Relaxed structures: amorphous Ge40As21Se39

A learned potential made each cell by melting and quenching, and DFT then relaxed it at 0 K.

A cell of the glass, with its volume free (As20Ge39Se38), relaxed in r2SCAN+rVV10:
97
Lattice="13.6713 0 0 0 13.6713 0 0 0 13.6713" pbc="T T T"
Se 13.389 5.538 0.058
Se 9.634 7.008 1.02
As 9.526 10.672 1.24
Ge 13.14 1.498 1.39
Se 3.23 4.169 1.358
As 4.939 6.873 1.414
Se 6.705 8.543 1.432
Ge 5.484 3.396 1.598
Ge 11.639 5.91 1.626
As 12.868 12.581 1.564
As 3.381 12.336 1.674
Ge 10.743 2.147 1.904
Ge 7.775 0.835 1.959
As 2.871 8.133 1.995
Se 5.426 1.279 2.727
Se 7.126 4.729 2.722
Ge 8.015 12.024 2.729
As 3.835 10.219 2.83
Ge 1.262 12.855 2.79
Se 1.378 1.542 2.905
Se 13.147 7.491 2.928
Ge 11.119 11.274 3.049
Ge 6.318 10.115 3.17
As 11.465 4.161 3.318
Ge 5.419 5.758 4.259
Ge 11.971 9.212 4.283
Ge 9.233 4.682 4.363
Ge 13.662 5.491 4.507
As 9.634 12.551 4.516
Se 3.805 3.718 4.687
Se 9.78 8.376 4.693
Se 0.906 11.829 4.881
Ge 3 10.712 5.071
Se 2.459 6.727 5.196
Se 12.204 1.329 5.262
Se 8.985 2.437 5.289
Se 6.15 9.219 5.431
Ge 4.848 1.378 5.685
Se 6.635 13.022 5.845
Ge 0.811 1.239 6.246
Ge 10.12 6.47 6.201
Ge 6.861 2.962 6.284
Ge 5.136 11.252 6.257
Se 6.679 5.382 6.391
Ge 2.126 8.778 6.371
Ge 13.287 8.901 6.434
Ge 2.975 4.78 6.619
Se 12.648 6.549 6.626
Ge 10.4 11.528 6.886
Se 0.893 3.745 7.181
Ge 11.281 1.943 7.479
As 8.538 10.15 8.095
Se 1.913 12.053 8.215
Se 3.929 1.34 8.321
As 9.578 7.943 8.29
As 3.551 8.445 8.308
As 12.43 10.084 8.431
Ge 3.988 10.831 8.411
Se 9.895 13.503 8.359
Se 13.362 0.802 8.507
As 4.503 5.39 8.483
Se 7.437 2.755 8.699
Ge 7.371 0.095 8.76
Ge 5.1 3.124 9.352
Ge 0.92 2.766 9.615
As 11.749 8.007 9.579
As 7.811 6.831 9.672
Se 2.482 5.4 9.895
Ge 1.744 7.812 10.013
Ge 0.789 10.568 9.96
Se 12.565 4.144 10.201
Ge 3.106 13.419 10.244
Se 4.996 11.749 10.289
Ge 8.942 10.194 10.509
Se 9.198 5.447 11.072
Se 12.981 12.242 11.106
Se 8.111 0.7 11.299
As 7.399 8.511 11.496
As 11.018 9.27 11.516
Ge 4.691 3.118 11.837
Se 3.568 8.42 11.768
Ge 8.437 12.105 11.969
Ge 9.501 7.471 12.341
Ge 12.561 3.617 12.479
Se 4.269 0.892 12.578
As 4.804 6.483 12.55
As 2.989 4.733 12.66
Se 0.408 1.809 12.855
Se 6.62 3.644 13.154
Ge 0.072 11.487 13.199
As 2.562 11.606 13.164
Se 6.465 11.646 13.228
Ge 6.597 0.43 13.3
Se 10.409 3.127 13.329
Se 13.533 9.071 13.308
Ge 2.217 9.228 13.602
Se 10.14 12.589 13.584

A cell of the glass, with its volume free (As22Ge41Se40), relaxed in r2SCAN+rVV10:
103
Lattice="13.9785 0 0 0 13.9785 0 0 0 13.9785" pbc="T T T"
As 13.707 11.157 0.073
Ge 10.519 2.495 0.692
Se 7.87 7.914 0.711
Se 8.649 3.985 0.842
Se 13.638 7.207 0.787
Ge 6.521 2.857 1.187
Ge 3.587 5.673 1.211
Se 0.126 0.943 1.32
As 10.128 8.024 1.365
Ge 0.809 9.195 1.419
As 10.505 10.48 1.465
Se 9.998 0.326 1.587
As 3.212 12.375 1.696
Ge 0.71 12.696 1.704
As 3.658 0.806 1.925
Se 1.844 4.201 1.965
Ge 6.176 0.45 2.093
Se 12.003 3.522 2.307
Se 5.703 4.952 2.302
Ge 2.712 7.769 2.466
As 8.43 11.272 2.471
Ge 6.82 9.19 2.555
Ge 10.911 5.504 3.576
Ge 13.852 9.971 3.722
Se 13.519 12.352 3.728
Se 4.079 9.133 3.904
As 2.325 4.763 4.244
As 1.217 6.961 4.308
Se 11.686 8.992 4.281
As 8.905 4.011 4.354
Ge 11.063 2.396 4.532
Se 7.884 7.873 4.452
Ge 8.987 11.51 4.785
Ge 6.412 4.84 4.907
Se 0.393 1.374 4.962
Se 3.855 13.082 5.291
Se 7.714 13.48 5.439
Se 5.315 2.566 5.457
Ge 0.565 3.66 5.597
Se 12.169 4.399 5.688
As 2.861 8.142 5.783
Ge 1.189 9.956 5.841
Ge 8.03 9.601 6.007
Se 10.963 12.245 5.987
Ge 11.501 9.869 6.483
Se 8.792 4.975 6.618
Ge 5.756 12.594 6.573
Ge 2.083 12.164 6.682
Se 5.907 10.247 6.981
Ge 0.83 0.322 7.065
Se 10.159 1.497 7.458
Ge 3.629 5.218 7.526
Ge 6.126 2.243 7.607
Se 9.653 8.898 7.611
As 13.606 9.592 7.727
Ge 9.076 13.258 7.703
Ge 8.445 3.031 7.936
As 1.281 4.095 7.933
As 13.647 7.097 7.867
Se 12.894 13.716 8.358
Se 5.948 0.006 8.545
As 1.936 1.853 8.675
Se 6.75 7.098 8.774
Se 2.855 11.518 8.851
Se 3.51 7.139 9.197
Se 4.815 3.583 9.275
As 11.7 6.92 9.374
Ge 1.247 7.271 9.771
Ge 0.538 11.25 9.847
Ge 13.846 1.3 10.04
Ge 6.597 5.063 9.993
Se 7.679 11.339 10.059
As 11.863 2.868 10.237
Se 8.599 3.823 10.191
Se 11.55 10.731 10.421
Ge 12.549 5.125 10.835
Ge 6.821 8.042 11.037
Ge 12.447 8.57 11.122
Ge 9.417 10.218 11.174
Se 0.882 5.442 11.261
As 0.83 9.116 11.259
Se 9.182 7.896 11.389
Ge 6.069 10.397 11.606
Ge 3.589 9.946 11.689
Se 11.495 13.714 11.945
As 4.449 13.697 12.058
Se 6.261 5.97 12.2
Se 7.928 0.683 12.295
As 0.897 12.513 12.328
Ge 11.965 2.046 12.57
Se 1.943 2.735 12.573
Ge 3.634 6.261 12.644
Se 11.225 5.383 12.819
Ge 0.264 1.05 12.866
Se 5.398 3.089 13.053
As 3.142 12.013 13.165
Ge 9.655 13.514 13.346
Ge 11.694 7.666 13.395
Ge 3.691 1.496 13.537
As 9.175 11.129 13.46
Se 4.137 8.506 13.583
Ge 6.324 13.5 13.672
As 6.777 11.03 13.878

A cell of the glass, with its volume free (As20Ge39Se38), relaxed in r2SCAN+rVV10:
97
Lattice="13.7269 0 0 0 13.7269 0 0 0 13.7269" pbc="T T T"
Ge 9.509 5.308 0.032
As 7.962 0.302 0.082
Ge 11.749 3.213 0.353
Se 6.038 3.582 0.368
Ge 3.657 7.36 0.427
Ge 0.74 5.52 0.717
Ge 11.726 7.939 0.894
As 12.745 10.529 0.932
As 7.34 10.71 1.072
As 10.723 11.965 1.126
Ge 2.72 10.928 1.248
As 0.451 0.328 1.282
Se 4.22 12.742 1.446
As 11.758 0.445 1.638
Se 3.117 5.244 1.596
Se 6.419 6.814 1.789
Se 9.708 3.911 1.948
Se 13.629 3.59 2.186
As 0.632 11.82 2.279
Ge 5.914 1.857 2.368
Se 13.664 7.277 2.406
As 3.54 8.898 2.386
Ge 5.994 9.123 2.388
Se 10.04 7.78 2.703
Se 3.484 2.112 3.2
Ge 12.687 5.363 3.585
Ge 3.556 13.398 3.836
Ge 10.129 5.657 3.882
Ge 11.489 0.194 4.073
Se 9.306 1.107 4.088
Se 6.878 3.416 4.179
Se 6.909 9.626 4.529
Se 5.854 13.36 4.83
Se 11.648 11.542 4.862
Ge 7.241 5.899 5.011
Ge 0.503 11.539 4.982
As 1.071 0.326 5.146
Ge 3.388 3.745 5.251
As 12.779 1.679 5.514
Se 0.38 5.686 5.505
Se 4.603 6.504 5.525
Ge 6.375 1.701 5.82
Ge 5.207 8.827 6.022
Se 3.456 10.459 5.99
Ge 11.699 6.824 6.164
Ge 8.663 0.897 6.393
Ge 1.118 3.533 6.592
Se 9.484 8.553 6.767
Se 8.639 12.274 6.839
Se 13.188 8.661 7.138
Se 4.641 2.666 7.184
Ge 10.988 12.068 7.189
Se 7.69 5.164 7.368
Ge 1.594 0.104 7.538
Ge 11.924 0.691 7.605
Se 9.985 2.024 7.998
Ge 5.372 6.096 8.019
Ge 11.181 9.694 7.985
Se 6.219 8.614 8.193
Ge 2.666 10.451 8.248
Se 0.607 11.693 8.162
Se 11.338 5.55 8.281
Ge 3.924 0.531 8.435
Se 2.19 4.757 8.4
As 5.63 12.427 8.49
As 0.165 1.745 8.704
Ge 9.157 6.914 8.698
Se 2.467 8.313 9.172
Ge 12.967 7.227 9.361
As 3.942 11.576 9.99
Se 7.016 1.94 10.228
Ge 4.622 9.048 10.177
Se 11.238 8.958 10.21
Ge 7.023 13.266 10.39
Se 3.492 1.403 10.642
As 9.112 11.865 10.579
Ge 1.336 5.159 10.748
Ge 1.124 1.148 10.92
As 7.754 9.916 11.307
Se 3.713 4.648 11.552
Se 6.837 6.358 11.592
Se 11.62 0.635 11.843
Ge 4.488 6.96 11.809
Se 0.435 3.171 12.026
Se 9.364 3.728 11.982
As 13.499 10.962 12.356
Ge 7.52 2.347 12.54
As 2.141 10.316 12.611
As 5.956 13.229 12.581
Ge 0.003 13.393 12.604
Ge 9.904 12.901 12.66
As 5.917 10.802 12.806
Se 1.488 8.012 12.995
Se 11.77 5.75 13.096
As 8.908 9.304 13.454
Ge 7.823 7.102 13.613
Ge 3.475 3.297 13.667

A cell of the glass, with its volume free (As22Ge41Se40), relaxed in r2SCAN+rVV10:
103
Lattice="13.9824 0 0 0 13.9824 0 0 0 13.9824" pbc="T T T"
Se 8.209 2.854 0.07
Ge 13.565 4.41 0.121
As 8.989 6.502 0.136
Ge 7.339 12.377 0.166
Ge 2.331 9.405 0.33
Se 1.882 0.708 0.37
Ge 2.728 3.021 0.38
As 10.911 8.055 0.6
As 10.008 4.344 0.873
Se 0.072 10.194 0.856
Ge 3.776 11.451 0.997
Ge 2.144 6.708 1.142
Se 10.398 11.733 1.182
Se 5.652 0.914 1.39
Ge 3.482 13.726 1.788
Se 11.208 1.285 1.887
Se 5.877 4.801 1.853
As 5.101 8.356 1.915
Se 1.271 4.3 2.017
As 12.328 6.684 2.065
As 5.755 10.652 2.221
Ge 10.17 9.651 2.353
Ge 4.398 3.054 2.512
Ge 13.585 8.729 2.634
Ge 11.558 13.094 2.77
As 7.173 7.424 2.943
Se 13.901 12.693 2.988
As 9.015 4.316 3.196
Ge 9.324 1.835 3.254
Ge 7.007 0.648 3.409
As 8.235 9.474 3.859
Se 11.951 9.863 3.971
As 0.577 0.723 4.139
Ge 2.886 13.824 4.152
Se 1.231 8.142 4.28
Ge 11.383 6.746 4.376
Se 11.056 4.375 4.521
Ge 5.047 11.067 4.542
Se 6.026 2.494 4.651
As 7.062 12.617 4.835
Se 10.595 12.82 4.948
Se 2.762 11.604 4.964
Se 4.34 5.58 5.134
Ge 6.066 7.219 5.138
Ge 9.5 8.013 5.428
Ge 10.169 1.112 5.464
Ge 13.52 7.123 5.623
Ge 4.228 1.212 5.689
Se 2.54 2.83 5.972
Se 4.954 9.182 6.018
Se 0.297 4.958 6.243
Se 12.351 1.891 6.417
Ge 0.221 0.174 6.57
Se 7.893 6.62 6.565
Se 13.306 11.958 6.883
As 8.47 2.025 6.998
Ge 7.145 13.869 6.974
As 10.362 9.671 7.118
Ge 3.963 4.357 7.219
As 7.98 10.137 7.574
As 4.984 0.618 7.913
Se 10.781 5.788 7.96
As 13.619 7.862 8.056
As 10.325 13.253 8.308
As 5.663 2.929 8.451
Ge 0.633 5.588 8.55
Se 1.435 9.266 8.616
Ge 1.389 1.045 8.745
Ge 11.761 2.343 8.747
Ge 11.149 7.995 8.727
As 8.065 12.363 8.732
Ge 0.442 11.445 8.898
Se 4.609 6.96 9.058
As 9.52 1.441 9.154
Ge 12.37 4.655 9.376
Ge 3.099 5.138 9.478
Se 2.231 12.842 9.473
Se 5.373 10.469 9.793
As 7.45 9.272 9.872
Se 13.143 0.965 10.187
Ge 3.848 2.66 10.246
Se 8.044 5.322 10.285
Ge 11.531 13.035 10.421
Se 12.882 11.11 10.728
Ge 6.361 7.088 10.824
Se 10.741 8.266 11.072
Ge 9 10.721 11.384
Ge 7.757 2.012 11.59
Se 11.522 4.493 11.631
Ge 9.747 6.123 11.728
Ge 1.934 5.768 11.804
Se 2.359 9.821 11.913
As 8.121 13.399 11.88
Ge 4.721 9.95 12.06
Se 5.33 2.468 12.328
Se 1.267 3.417 12.319
Se 10.425 13.909 12.354
Se 5.003 12.228 12.981
Se 3.794 6.094 13.304
Se 0.211 6.785 13.325
Ge 6.388 4.608 13.384
Ge 6.057 8.186 13.416
Se 8.05 9.918 13.535

A cell of the glass, with its volume free (As20Ge39Se38), relaxed in r2SCAN+rVV10:
97
Lattice="13.6131 0 0 0 13.6131 0 0 0 13.6131" pbc="T T T"
Se 1.14 2.615 0.13
As 2.349 12.316 0.241
As 0.677 6.125 0.263
Se 8.962 12.768 0.408
Se 10.774 7.607 0.571
Ge 6.871 11.234 1.007
Se 4.256 9.549 1.146
As 4.128 13.611 1.309
Se 7.307 6.422 1.368
Ge 13.259 10.229 1.397
Se 4.456 4.056 1.503
Ge 2.916 2.125 1.687
Se 7.714 2.336 1.723
Ge 0.935 8.135 1.766
Ge 12.094 6.097 1.937
Ge 9.001 7.925 2.103
As 0.715 12.291 2.12
Ge 8.997 0.535 2.412
Se 10.467 4.426 2.427
As 8.606 10.313 2.581
Se 11.326 0.796 2.901
As 2.996 8.586 2.979
As 11.641 9.546 3.165
Ge 4.442 5.923 3.356
Ge 2.137 10.855 3.627
As 1.592 1.851 3.732
As 13.089 7.568 3.702
As 0.849 4.227 3.79
Ge 11.072 2.848 4.13
Se 7.967 12.918 4.194
Se 9.373 7.35 4.387
Se 3.792 12.249 4.543
Se 6.406 5.151 4.607
Ge 8.018 9.316 4.72
As 12.455 11.35 4.724
Se 5.33 1.614 5.03
Se 8.923 2.97 5.116
As 2.809 4.936 5.1
Se 5.745 8.896 5.379
Ge 3.204 2.47 5.497
Se 0.771 10.111 5.561
Ge 12.852 3.745 5.651
Ge 8.611 0.794 6.021
Se 11.691 5.665 6.347
Ge 6.209 6.741 6.339
Ge 1.383 6.742 6.394
As 8.524 10.784 6.647
Ge 10.902 11.365 6.684
Ge 3.054 11.491 6.792
Se 10.799 0.156 6.942
As 1.199 13.261 7.064
Ge 6.352 1.219 7.242
Se 8.342 6.661 7.419
Se 3.139 8.063 7.501
As 2.47 1.69 7.721
Ge 0.432 3.016 7.771
As 4.357 6.034 7.839
Se 6.182 3.484 8.13
Se 4.986 12.759 8.065
Ge 8.44 8.904 8.214
Se 9.916 3.539 8.449
Se 1.236 5.196 8.436
Ge 12.578 6.338 8.627
Ge 11.485 10.657 9.052
Se 6.379 9.216 9.346
Se 0.278 10.19 9.385
Ge 1.12 12.549 9.388
Se 10.366 8.617 9.618
Ge 7.915 3.15 9.727
Ge 10.423 1.091 9.791
Se 7.917 0.764 9.904
Ge 3.621 12.591 10.049
As 13.446 2.933 10.146
Ge 11.433 4.49 10.063
Ge 5.045 6.372 10.229
Se 10.36 12.091 10.633
Ge 7.171 11.095 10.732
As 7.523 6.476 10.834
As 13.397 0.442 10.856
Se 3.7 8.251 11.036
Se 3.598 1.193 11.109
Se 3.918 4.546 11.386
Se 13.599 7.049 11.748
As 7.86 4.271 11.889
Ge 0.946 9.329 11.891
Se 4.873 11.53 11.867
Ge 10.377 4.502 12.407
Ge 1.601 0.662 12.496
Se 10.636 1.982 12.474
Ge 11.726 12.929 12.627
Ge 5.443 0.294 12.76
Se 7.981 9.743 12.846
Se 12.401 10.427 12.797
Ge 6.901 7.575 12.936
Ge 8.125 1.477 12.984
Ge 4.507 7.72 13.231
Ge 3.27 5.565 13.464

A cell of the glass, with its volume free (As22Ge41Se40), relaxed in r2SCAN+rVV10:
103
Lattice="14.0798 0 0 0 14.0798 0 0 0 14.0798" pbc="T T T"
Ge 13.5 6.967 0.134
As 3.219 8.577 0.111
As 13.833 13.346 0.053
As 10.916 2.038 0.26
Se 7.759 3.447 0.418
Ge 13.257 1.506 0.835
As 12.752 9.156 0.865
Ge 4.98 10.183 0.861
Se 8.283 13.396 0.853
Ge 11.775 12.234 0.954
Se 4.021 12.338 1.026
As 2.823 4.476 1.118
Se 8.417 6.857 1.391
As 4.782 5.936 1.524
Ge 7.924 9.17 1.694
Ge 1.213 6.23 1.775
As 10.311 13.927 1.92
As 2.412 8.236 2.544
Ge 7.226 3.365 2.727
Ge 11.242 8.46 2.743
Ge 0.213 9.331 2.756
Se 9.692 10.306 2.809
As 10.184 6.23 2.897
Se 5.935 9.48 2.947
Se 0.035 11.674 3.08
Se 13.047 1.52 3.214
Se 6.092 1.348 3.29
Se 9.534 3.047 3.396
Ge 2.248 3.785 3.421
As 6.039 5.395 3.573
Se 2.66 14.002 3.573
Se 0.312 5.164 3.737
Ge 1.192 1.658 4.092
Se 12.911 8.344 4.483
Se 3.776 10.812 4.638
Ge 1.765 12.034 4.677
Ge 4.23 4.225 4.841
Se 9.409 6.39 5.213
Ge 5.479 2.172 5.455
Ge 9.296 3.995 5.563
Ge 8.192 9.399 5.723
Ge 2.156 7.218 5.866
Ge 12.612 13.008 5.968
Se 6.109 7.939 6.093
Se 6.848 11.437 6.243
As 4.414 0.079 6.293
As 8.774 0.85 6.281
Se 11.02 10.985 6.269
Se 0.625 1.845 6.409
Ge 3.92 9.031 6.363
Se 3.456 5.304 6.792
Se 0.748 12.008 6.791
As 7.467 2.883 6.874
Se 11.248 3.461 6.946
Ge 2.555 1.051 7.628
Ge 13.35 9.294 7.648
Ge 7.814 13.092 7.599
Ge 10.33 1.532 8.031
Ge 9.405 8.461 7.951
Se 1.001 7.373 8.149
Ge 10.03 11.986 8.164
Se 11.677 7.486 8.293
Se 11.844 13.698 8.449
Ge 5.615 13.934 8.432
Ge 6.059 6.822 8.502
Ge 4.139 9.953 8.661
Se 8.478 6.501 8.903
As 5.479 2.219 9.112
As 3.11 2.779 9.304
Ge 4.029 12.323 9.41
As 1.821 13.465 9.358
Ge 2.553 8.366 9.723
Se 6.155 9.113 9.672
Se 13.608 3.065 9.762
Se 9.654 10.259 9.822
Se 13.39 10.338 10.145
Ge 10.059 2.258 10.458
As 11.65 4.164 10.589
Se 3.588 6.457 10.634
Ge 11.584 8.589 10.616
Se 7.916 13.107 10.988
As 2.622 1.047 11.061
Se 8.16 3.427 11.211
Ge 0.993 9.127 11.427
Ge 6.129 2.043 11.456
Ge 0.342 1.758 11.617
Se 4.703 11.994 11.697
Se 14.074 6.979 11.885
Ge 5.049 8.045 11.859
As 13.087 13.747 11.85
As 10.899 0.722 12.311
Se 6.948 6.467 12.277
Se 4.506 3.479 12.536
Ge 6.22 13.857 12.68
Ge 9.35 12.934 12.826
Ge 12.084 3.878 13.018
Se 10.781 11.112 13.101
Ge 2.631 12.514 13.068
As 1.509 10.233 13.532
As 0.314 3.283 13.558
Ge 6.001 4.882 13.735
Se 7.078 10.067 13.723
Se 11.377 5.904 14.019
